Relaxed structures from a DFT study of SiBr2Cl2 adsorbed on Si-terminated tetragonal MoSi2(112)

They can include metastable forms and reference structures, such as a clean host or a free molecule. Learned potentials proposed many of the starting structures, and made any amorphous part.

A slab (Br2Cl2Mo24Si61), relaxed in rev-vdW-DF2 with the first 48 atoms held:
89
Lattice="12.8556 0 0 -3.222 9.6417 0 0 0 27.5" pbc="T T F"
Si 3.178 3.18 6
Si 9.606 3.18 6
Si -0.039 6.394 6
Si 6.389 6.394 6
Si 3.172 9.608 6
Si 9.6 9.608 6
Si 5.609 2.397 6.673
Si 12.036 2.397 6.673
Si 2.392 5.611 6.673
Si 8.82 5.611 6.673
Si -0.825 8.825 6.673
Si 5.603 8.825 6.673
Mo 1.581 1.583 7.321
Mo 8.009 1.583 7.321
Mo 4.793 4.797 7.321
Mo 11.22 4.797 7.321
Mo 1.576 8.011 7.321
Mo 8.004 8.011 7.321
Si 3.982 0.769 7.968
Si 10.41 0.769 7.968
Si 0.765 3.983 7.968
Si 7.193 3.983 7.968
Si 3.977 7.197 7.968
Si 10.404 7.197 7.968
Si 3.196 3.199 8.641
Si 9.624 3.199 8.641
Si -0.02 6.413 8.641
Si 6.407 6.413 8.641
Si 3.191 9.627 8.641
Si 9.619 9.627 8.641
Mo 5.597 2.385 9.289
Mo 12.024 2.385 9.289
Mo 2.38 5.599 9.289
Mo 8.808 5.599 9.289
Mo -0.836 8.813 9.289
Mo 5.591 8.813 9.289
Si 1.57 1.571 9.937
Si 7.997 1.571 9.937
Si 4.781 4.785 9.937
Si 11.209 4.785 9.937
Si 1.564 7.999 9.937
Si 7.992 7.999 9.937
Si 4 0.787 10.609
Si 10.428 0.787 10.609
Si 0.784 4.001 10.609
Si 7.212 4.001 10.609
Si 3.995 7.215 10.609
Si 10.423 7.215 10.609
Mo 3.188 3.188 11.262
Mo 9.616 3.191 11.263
Mo -0.028 6.403 11.263
Mo 6.4 6.403 11.264
Mo 3.182 9.617 11.262
Mo 9.613 9.616 11.267
Si 12.034 2.409 11.834
Si 2.393 5.618 11.85
Si 5.6 8.833 11.839
Si 5.61 2.402 11.855
Si 8.82 5.616 11.855
Si -0.824 8.829 11.853
Si 1.597 1.57 12.723
Si 8.017 1.572 12.736
Si 4.803 4.784 12.731
Si 11.229 4.786 12.732
Si 1.586 7.999 12.732
Si 8.015 7.997 12.727
Mo 4.024 0.808 13.169
Mo 10.452 0.808 13.157
Mo 0.809 4.022 13.166
Mo 7.236 4.021 13.169
Mo -2.409 7.234 13.171
Mo 4.018 7.235 13.168
Si 9.649 3.148 13.862
Si 3.221 3.153 13.86
Si 0.005 6.365 13.861
Si 6.433 6.362 13.864
Si 3.215 9.583 13.86
Si 9.64 9.571 13.868
Si -0.598 2.292 14.289
Si 5.808 2.313 14.34
Si 2.601 5.519 14.328
Si 9.031 5.513 14.339
Si -0.612 8.731 14.333
Si 5.819 8.731 14.298
Br 8.384 1.564 17.223
Cl 7.733 8.841 17.435
Br 11.836 2.547 17.629
Si 10.318 1.011 18.134
Cl 10.122 0.907 20.161

A slab (Br2Cl2Mo24Si61), relaxed in rev-vdW-DF2 with the first 48 atoms held:
89
Lattice="12.8556 0 0 -3.222 9.6417 0 0 0 27.5" pbc="T T F"
Si 3.178 3.18 6
Si 9.606 3.18 6
Si -0.039 6.394 6
Si 6.389 6.394 6
Si 3.172 9.608 6
Si 9.6 9.608 6
Si 5.609 2.397 6.673
Si 12.036 2.397 6.673
Si 2.392 5.611 6.673
Si 8.82 5.611 6.673
Si -0.825 8.825 6.673
Si 5.603 8.825 6.673
Mo 1.581 1.583 7.321
Mo 8.009 1.583 7.321
Mo 4.793 4.797 7.321
Mo 11.22 4.797 7.321
Mo 1.576 8.011 7.321
Mo 8.004 8.011 7.321
Si 3.982 0.769 7.968
Si 10.41 0.769 7.968
Si 0.765 3.983 7.968
Si 7.193 3.983 7.968
Si 3.977 7.197 7.968
Si 10.404 7.197 7.968
Si 3.196 3.199 8.641
Si 9.624 3.199 8.641
Si -0.02 6.413 8.641
Si 6.407 6.413 8.641
Si 3.191 9.627 8.641
Si 9.619 9.627 8.641
Mo 5.597 2.385 9.289
Mo 12.024 2.385 9.289
Mo 2.38 5.599 9.289
Mo 8.808 5.599 9.289
Mo -0.836 8.813 9.289
Mo 5.591 8.813 9.289
Si 1.57 1.571 9.937
Si 7.997 1.571 9.937
Si 4.781 4.785 9.937
Si 11.209 4.785 9.937
Si 1.564 7.999 9.937
Si 7.992 7.999 9.937
Si 4 0.787 10.609
Si 10.428 0.787 10.609
Si 0.784 4.001 10.609
Si 7.212 4.001 10.609
Si 3.995 7.215 10.609
Si 10.423 7.215 10.609
Mo 3.188 3.189 11.262
Mo 9.618 3.189 11.266
Mo -0.027 6.402 11.262
Mo 6.399 6.404 11.264
Mo 3.183 9.617 11.262
Mo 9.611 9.618 11.261
Si 8.817 5.621 11.837
Si -0.823 8.832 11.849
Si 5.607 2.403 11.852
Si 12.037 2.401 11.854
Si 2.392 5.617 11.852
Si 5.604 8.831 11.85
Si 1.592 1.573 12.729
Si 8.018 1.57 12.727
Si 4.802 4.785 12.731
Si 11.236 4.784 12.724
Si 1.587 7.999 12.732
Si 8.013 8 12.736
Mo 4.025 0.809 13.169
Mo 10.453 0.808 13.17
Mo 0.807 4.022 13.169
Mo 7.234 4.021 13.163
Mo -2.407 7.237 13.158
Mo 4.019 7.236 13.168
Si 9.643 3.145 13.865
Si 3.222 3.153 13.86
Si 0.003 6.368 13.861
Si 6.435 6.364 13.865
Si 3.215 9.581 13.86
Si 9.647 9.579 13.857
Si -0.608 2.304 14.335
Si 5.823 2.306 14.331
Si 2.601 5.52 14.332
Si 9.045 5.51 14.293
Si -0.623 8.737 14.326
Si 5.807 8.733 14.327
Br 8.366 8.545 17.174
Br 8.491 4.963 17.624
Cl -1.461 6.867 17.582
Si 9.44 6.892 18.169
Cl 9.353 7.127 20.193

A slab (Br2Cl2Mo24Si61), relaxed in rev-vdW-DF2 with the first 48 atoms held:
89
Lattice="12.8556 0 0 -3.222 9.6417 0 0 0 27.5" pbc="T T F"
Si 3.178 3.18 6
Si 9.606 3.18 6
Si -0.039 6.394 6
Si 6.389 6.394 6
Si 3.172 9.608 6
Si 9.6 9.608 6
Si 5.609 2.397 6.673
Si 12.036 2.397 6.673
Si 2.392 5.611 6.673
Si 8.82 5.611 6.673
Si -0.825 8.825 6.673
Si 5.603 8.825 6.673
Mo 1.581 1.583 7.321
Mo 8.009 1.583 7.321
Mo 4.793 4.797 7.321
Mo 11.22 4.797 7.321
Mo 1.576 8.011 7.321
Mo 8.004 8.011 7.321
Si 3.982 0.769 7.968
Si 10.41 0.769 7.968
Si 0.765 3.983 7.968
Si 7.193 3.983 7.968
Si 3.977 7.197 7.968
Si 10.404 7.197 7.968
Si 3.196 3.199 8.641
Si 9.624 3.199 8.641
Si -0.02 6.413 8.641
Si 6.407 6.413 8.641
Si 3.191 9.627 8.641
Si 9.619 9.627 8.641
Mo 5.597 2.385 9.289
Mo 12.024 2.385 9.289
Mo 2.38 5.599 9.289
Mo 8.808 5.599 9.289
Mo -0.836 8.813 9.289
Mo 5.591 8.813 9.289
Si 1.57 1.571 9.937
Si 7.997 1.571 9.937
Si 4.781 4.785 9.937
Si 11.209 4.785 9.937
Si 1.564 7.999 9.937
Si 7.992 7.999 9.937
Si 4 0.787 10.609
Si 10.428 0.787 10.609
Si 0.784 4.001 10.609
Si 7.212 4.001 10.609
Si 3.995 7.215 10.609
Si 10.423 7.215 10.609
Mo 3.188 3.189 11.262
Mo 9.616 3.19 11.259
Mo -0.028 6.403 11.263
Mo 6.399 6.404 11.261
Mo 3.183 9.618 11.262
Mo 9.613 9.617 11.263
Si 12.034 2.406 11.843
Si 8.82 5.617 11.85
Si 5.61 2.403 11.854
Si 2.393 5.618 11.851
Si -0.823 8.83 11.852
Si 5.603 8.832 11.852
Si 1.594 1.571 12.726
Si 8.018 1.574 12.736
Si 4.802 4.787 12.732
Si 11.23 4.786 12.735
Si 1.586 8 12.734
Si 8.012 7.999 12.73
Mo 4.023 0.808 13.168
Mo 10.452 0.808 13.161
Mo 0.809 4.022 13.165
Mo 7.234 4.023 13.163
Mo -2.409 7.235 13.168
Mo 4.018 7.237 13.168
Si 3.22 3.156 13.859
Si 9.65 3.154 13.854
Si 0.004 6.368 13.862
Si 6.431 6.37 13.86
Si 3.216 9.587 13.861
Si 9.64 9.575 13.861
Si -0.603 2.299 14.308
Si 5.798 2.323 14.337
Si 2.589 5.528 14.33
Si 9.019 5.521 14.327
Si -0.622 8.739 14.333
Si 5.807 8.743 14.332
Br 8.354 2.242 17.217
Br 11.146 4.528 17.394
Cl 11.604 1.097 17.676
Si 10.321 2.62 18.147
Cl 10.123 2.715 20.174

A slab (Br2Cl2Mo24Si61), relaxed in rev-vdW-DF2 with the first 48 atoms held:
89
Lattice="12.8556 0 0 -3.222 9.6417 0 0 0 27.5" pbc="T T F"
Si 3.178 3.18 6
Si 9.606 3.18 6
Si -0.039 6.394 6
Si 6.389 6.394 6
Si 3.172 9.608 6
Si 9.6 9.608 6
Si 5.609 2.397 6.673
Si 12.036 2.397 6.673
Si 2.392 5.611 6.673
Si 8.82 5.611 6.673
Si -0.825 8.825 6.673
Si 5.603 8.825 6.673
Mo 1.581 1.583 7.321
Mo 8.009 1.583 7.321
Mo 4.793 4.797 7.321
Mo 11.22 4.797 7.321
Mo 1.576 8.011 7.321
Mo 8.004 8.011 7.321
Si 3.982 0.769 7.968
Si 10.41 0.769 7.968
Si 0.765 3.983 7.968
Si 7.193 3.983 7.968
Si 3.977 7.197 7.968
Si 10.404 7.197 7.968
Si 3.196 3.199 8.641
Si 9.624 3.199 8.641
Si -0.02 6.413 8.641
Si 6.407 6.413 8.641
Si 3.191 9.627 8.641
Si 9.619 9.627 8.641
Mo 5.597 2.385 9.289
Mo 12.024 2.385 9.289
Mo 2.38 5.599 9.289
Mo 8.808 5.599 9.289
Mo -0.836 8.813 9.289
Mo 5.591 8.813 9.289
Si 1.57 1.571 9.937
Si 7.997 1.571 9.937
Si 4.781 4.785 9.937
Si 11.209 4.785 9.937
Si 1.564 7.999 9.937
Si 7.992 7.999 9.937
Si 4 0.787 10.609
Si 10.428 0.787 10.609
Si 0.784 4.001 10.609
Si 7.212 4.001 10.609
Si 3.995 7.215 10.609
Si 10.423 7.215 10.609
Mo 3.188 3.19 11.262
Mo 9.616 3.189 11.262
Mo -0.027 6.402 11.266
Mo 6.399 6.403 11.262
Mo 3.183 9.616 11.261
Mo 9.61 9.618 11.264
Si 5.61 2.405 11.849
Si -0.827 8.835 11.836
Si 12.036 2.403 11.852
Si 2.392 5.616 11.852
Si 8.818 5.617 11.851
Si 5.604 8.83 11.853
Si 1.591 1.572 12.732
Si 8.021 1.571 12.729
Si 4.804 4.785 12.729
Si 11.23 4.783 12.728
Si 1.592 7.997 12.726
Si 8.012 7.998 12.731
Mo 4.026 0.81 13.159
Mo 10.452 0.808 13.168
Mo 0.809 4.021 13.171
Mo 7.236 4.022 13.17
Mo -2.41 7.235 13.163
Mo 4.019 7.236 13.169
Si 3.224 3.146 13.861
Si 9.65 3.151 13.86
Si 0.001 6.357 13.867
Si 6.434 6.366 13.86
Si 3.215 9.58 13.858
Si 9.643 9.574 13.863
Si -0.603 2.299 14.331
Si 5.823 2.3 14.325
Si 2.613 5.508 14.33
Si 9.04 5.516 14.329
Si -0.596 8.721 14.291
Si 5.815 8.732 14.334
Br 2.17 8.253 17.128
Cl 3.878 1.709 17.622
Br -1.397 8.55 17.614
Si 0.582 9.384 18.166
Cl 0.827 9.239 20.186

A slab (Br2Cl2Mo24Si61), relaxed in rev-vdW-DF2 with the first 48 atoms held:
89
Lattice="12.8556 0 0 -3.222 9.6417 0 0 0 27.5" pbc="T T F"
Si 3.178 3.18 6
Si 9.606 3.18 6
Si -0.039 6.394 6
Si 6.389 6.394 6
Si 3.172 9.608 6
Si 9.6 9.608 6
Si 5.609 2.397 6.673
Si 12.036 2.397 6.673
Si 2.392 5.611 6.673
Si 8.82 5.611 6.673
Si -0.825 8.825 6.673
Si 5.603 8.825 6.673
Mo 1.581 1.583 7.321
Mo 8.009 1.583 7.321
Mo 4.793 4.797 7.321
Mo 11.22 4.797 7.321
Mo 1.576 8.011 7.321
Mo 8.004 8.011 7.321
Si 3.982 0.769 7.968
Si 10.41 0.769 7.968
Si 0.765 3.983 7.968
Si 7.193 3.983 7.968
Si 3.977 7.197 7.968
Si 10.404 7.197 7.968
Si 3.196 3.199 8.641
Si 9.624 3.199 8.641
Si -0.02 6.413 8.641
Si 6.407 6.413 8.641
Si 3.191 9.627 8.641
Si 9.619 9.627 8.641
Mo 5.597 2.385 9.289
Mo 12.024 2.385 9.289
Mo 2.38 5.599 9.289
Mo 8.808 5.599 9.289
Mo -0.836 8.813 9.289
Mo 5.591 8.813 9.289
Si 1.57 1.571 9.937
Si 7.997 1.571 9.937
Si 4.781 4.785 9.937
Si 11.209 4.785 9.937
Si 1.564 7.999 9.937
Si 7.992 7.999 9.937
Si 4 0.787 10.609
Si 10.428 0.787 10.609
Si 0.784 4.001 10.609
Si 7.212 4.001 10.609
Si 3.995 7.215 10.609
Si 10.423 7.215 10.609
Mo 3.188 3.19 11.261
Mo 9.616 3.189 11.263
Mo -0.028 6.404 11.262
Mo 6.401 6.403 11.263
Mo 3.183 9.617 11.259
Mo 9.611 9.617 11.262
Si 5.601 8.834 11.843
Si 5.609 2.403 11.851
Si 12.038 2.404 11.851
Si 2.392 5.618 11.852
Si 8.821 5.616 11.852
Si -0.823 8.83 11.854
Si 1.59 1.573 12.732
Si 8.019 1.572 12.735
Si 4.801 4.785 12.73
Si 11.23 4.786 12.734
Si 1.585 8.002 12.736
Si 8.017 7.999 12.726
Mo 4.023 0.809 13.163
Mo 10.454 0.808 13.165
Mo 0.807 4.023 13.168
Mo 7.236 4.021 13.169
Mo -2.41 7.236 13.168
Mo 4.019 7.235 13.161
Si 3.22 3.156 13.86
Si 9.648 3.154 13.862
Si 0.004 6.374 13.861
Si 6.428 6.361 13.86
Si 3.217 9.581 13.854
Si 9.643 9.585 13.859
Si -0.623 2.316 14.33
Si 5.808 2.307 14.328
Si 2.595 5.53 14.332
Si 9.022 5.525 14.333
Si 5.821 8.727 14.308
Si -0.637 8.752 14.338
Br 1.931 8.673 17.211
Br 7.97 1.285 17.405
Cl 5.168 7.489 17.67
Si 3.901 9.024 18.146
Cl 3.7 9.11 20.174
